Relaxed point defects in CsAsSe2 (C2/c)

Each is one defect in a periodic cell, named by the atoms that it adds and removes. Nearby atoms may have rearranged, and its site needn't be the most stable one. Unless it was free, the lattice is the bulk crystal's, which may come from another functional.

Ge in place of one As atom (As15Cs16GeSe32, charge -1), relaxed in r2SCAN:
64
Lattice="0 10.3997 0 12.4474 5.1998 -0.3365 4.7053 0 -18.8884" pbc="T T T"
Se 13.242 11.337 -18.795
Se 6.987 1.222 -18.625
As 8.66 6.565 -18.639
Ge 7.05 3.392 -17.653
Se 11.905 8.251 -17.606
Cs 11.843 4.367 -17.336
Cs 4.17 0.409 -16.548
Cs 4.177 5.744 -16.523
Cs 8.643 9.606 -16.224
As 13.532 8.532 -15.784
Se 8.741 3.006 -15.731
Se 13.634 6.393 -14.902
As 12.088 11.821 -14.784
Se 7.45 6.128 -14.579
Se 14.232 12.579 -14.419
Se 5.308 2.977 -14.122
Se 12.047 9.454 -14.084
As 7.471 3.766 -13.843
Se 5.853 9.186 -13.805
As 5.978 7.061 -12.894
Se 10.755 12.548 -12.865
Cs 10.732 5.985 -12.673
Cs 2.939 4.628 -11.801
Cs 2.947 10.08 -11.828
Cs 7.528 11.268 -11.403
Se 7.585 7.379 -11.042
As 12.373 12.254 -11.049
Se 12.475 14.392 -10.151
As 10.918 8.961 -10.069
Se 6.261 4.285 -9.862
Se 13.059 8.203 -9.702
Se 4.107 7.409 -9.494
Se 10.888 11.319 -9.353
Se 4.681 1.215 -9.07
As 6.247 6.64 -9.136
As 4.801 3.34 -8.155
Se 9.571 8.226 -8.161
Cs 9.601 4.363 -7.885
Cs 14.202 5.525 -7.415
Cs 1.774 5.8 -7.061
Cs 6.389 9.579 -6.601
Se 6.425 3.038 -6.336
As 11.188 8.517 -6.322
Se 11.285 6.392 -5.409
As 9.734 11.815 -5.354
Se 5.106 6.13 -5.145
Se 11.869 12.582 -4.995
Se 2.936 3.008 -4.849
Se 9.726 9.462 -4.621
As 5.064 3.776 -4.431
Se 3.5 9.189 -4.396
Se 8.387 12.553 -3.45
As 3.659 7.093 -3.417
Cs 8.398 6.037 -3.128
Cs 0.681 4.537 -2.269
Cs 0.592 10.002 -2.333
Cs 5.118 11.308 -1.876
Se 5.265 7.5 -1.624
As 10.002 12.28 -1.602
Se 10.081 14.403 -0.687
As 8.536 8.983 -0.631
Se 3.995 4.272 -0.505
Se 10.668 8.195 -0.293
Se 1.796 7.338 -0.082

Ge in place of one As atom (As15Cs16GeSe32, charge +1), loosely relaxed in r2SCAN:
64
Lattice="0 10.3997 0 12.4474 5.1998 -0.3365 4.7053 0 -18.8884" pbc="T T T"
Se 15.479 8.346 -18.976
Se 13.039 11.3 -18.979
As 8.4 6.614 -18.524
Se 7.208 11.199 -18.372
Ge 7.494 2.869 -17.51
Se 11.962 8.273 -17.541
Cs 11.9 4.526 -17.415
Cs 16.187 11.62 -17.124
Cs 16.57 5.367 -16.909
Se 5.618 3.512 -16.109
Cs 8.929 9.49 -15.808
As 13.622 8.588 -15.749
Se 9.024 2.985 -15.614
Se 13.775 6.446 -14.881
As 12.092 11.83 -14.676
Se 7.668 6.184 -14.511
As 7.2 3.832 -14.298
Se 14.206 12.644 -14.285
Se 12.178 9.465 -13.977
Se 5.969 9.195 -13.672
As 6.09 7.048 -12.818
Se 10.732 12.527 -12.753
Cs 10.987 6.069 -12.506
Cs 15.349 9.898 -12.012
Cs 2.953 10.028 -11.737
Se 7.692 7.255 -10.981
Cs 7.689 11.031 -10.991
As 12.398 12.273 -10.954
As 10.908 9.048 -10.05
Se 12.531 14.392 -10.052
Se 6.22 4.2 -9.87
Se 13.004 8.19 -9.66
Se 4.197 7.428 -9.448
Se 10.97 11.36 -9.215
As 6.284 6.537 -9.1
Se 4.634 1.176 -9.036
As 4.73 3.311 -8.155
Se 9.522 8.303 -8.182
Cs 9.57 4.426 -7.91
Cs 14.175 5.579 -7.315
Cs 1.78 5.817 -6.997
Cs 6.27 9.55 -6.529
Se 6.362 3.055 -6.34
As 11.112 8.583 -6.323
Se 11.202 6.46 -5.42
As 9.669 11.868 -5.445
Se 5.022 6.124 -5.093
Se 11.774 12.677 -5.006
Se 2.89 2.996 -4.701
Se 9.632 9.538 -4.641
As 5.035 3.769 -4.406
Se 3.374 9.105 -4.292
Se 8.272 12.624 -3.574
As 3.53 6.994 -3.376
Cs 8.318 6.008 -3.245
Cs 12.872 9.893 -2.782
Cs 12.949 15.398 -2.693
Cs 5.106 11.197 -2.008
As 9.848 12.26 -1.748
Se 5.138 7.244 -1.507
Se 10.015 14.357 -0.754
As 8.597 8.894 -0.606
Se 3.584 4.226 -0.387
Se 1.649 7.469 -0.188

Ge in place of one As atom (As15Cs16GeSe32, atomic moments summing to 0.6 μB), relaxed in r2SCAN:
64
Lattice="0 10.3997 0 12.4474 5.1998 -0.3365 4.7053 0 -18.8884" pbc="T T T"
Se 15.459 8.289 -19.059
Se 6.531 7.358 -18.879
Se 13.269 11.378 -18.748
Se 6.984 1.183 -18.646
As 8.672 6.549 -18.641
As 7.167 3.306 -17.756
Se 11.927 8.28 -17.616
Cs 11.961 4.444 -17.299
Cs 4.119 0.39 -16.495
Cs 4.202 5.816 -16.37
Cs 8.634 9.516 -16.143
Se 8.809 2.964 -15.956
As 13.493 8.62 -15.747
Se 13.656 6.501 -14.831
As 12.028 11.885 -14.792
Se 7.606 6.133 -14.489
Se 14.169 12.606 -14.368
Se 5.322 2.909 -14.078
Ge 7.466 3.741 -14.094
Se 11.949 9.522 -14.093
Se 5.767 9.062 -13.823
Se 10.662 12.629 -12.888
As 6.006 6.975 -12.85
Cs 10.853 6.082 -12.494
Cs 15.329 9.756 -12.143
Cs 15.382 15.29 -12.14
Cs 7.472 11.21 -11.42
As 12.286 12.23 -11.076
Se 7.57 7.397 -11.002
Se 12.506 14.322 -10.117
As 10.835 8.957 -10.048
Se 6.278 4.298 -9.839
Se 12.985 8.198 -9.716
Se 4.037 7.369 -9.591
Se 10.81 11.316 -9.361
Se 4.679 1.23 -9.068
As 6.175 6.656 -9.132
As 4.806 3.351 -8.15
Se 9.541 8.204 -8.117
Cs 9.622 4.327 -7.862
Cs 14.183 10.996 -7.483
Cs 14.21 5.545 -7.43
Cs 6.417 9.623 -6.61
Se 6.413 3.042 -6.31
As 11.183 8.511 -6.308
Se 11.305 6.385 -5.406
As 9.716 11.785 -5.328
Se 5.081 6.144 -5.186
Se 11.859 12.566 -5.037
Se 2.913 3.029 -4.831
Se 9.726 9.439 -4.585
As 5.039 3.796 -4.428
Se 3.547 9.231 -4.378
As 3.633 7.1 -3.481
Se 8.414 12.568 -3.412
Cs 8.398 6.016 -3.191
Cs 13.037 15.141 -2.734
Cs 0.589 4.622 -2.36
Cs 5.243 11.222 -1.88
Se 5.259 7.385 -1.649
As 10.026 12.309 -1.562
Se 10.112 14.452 -0.69
Se 3.947 4.228 -0.573
As 8.62 9.024 -0.594
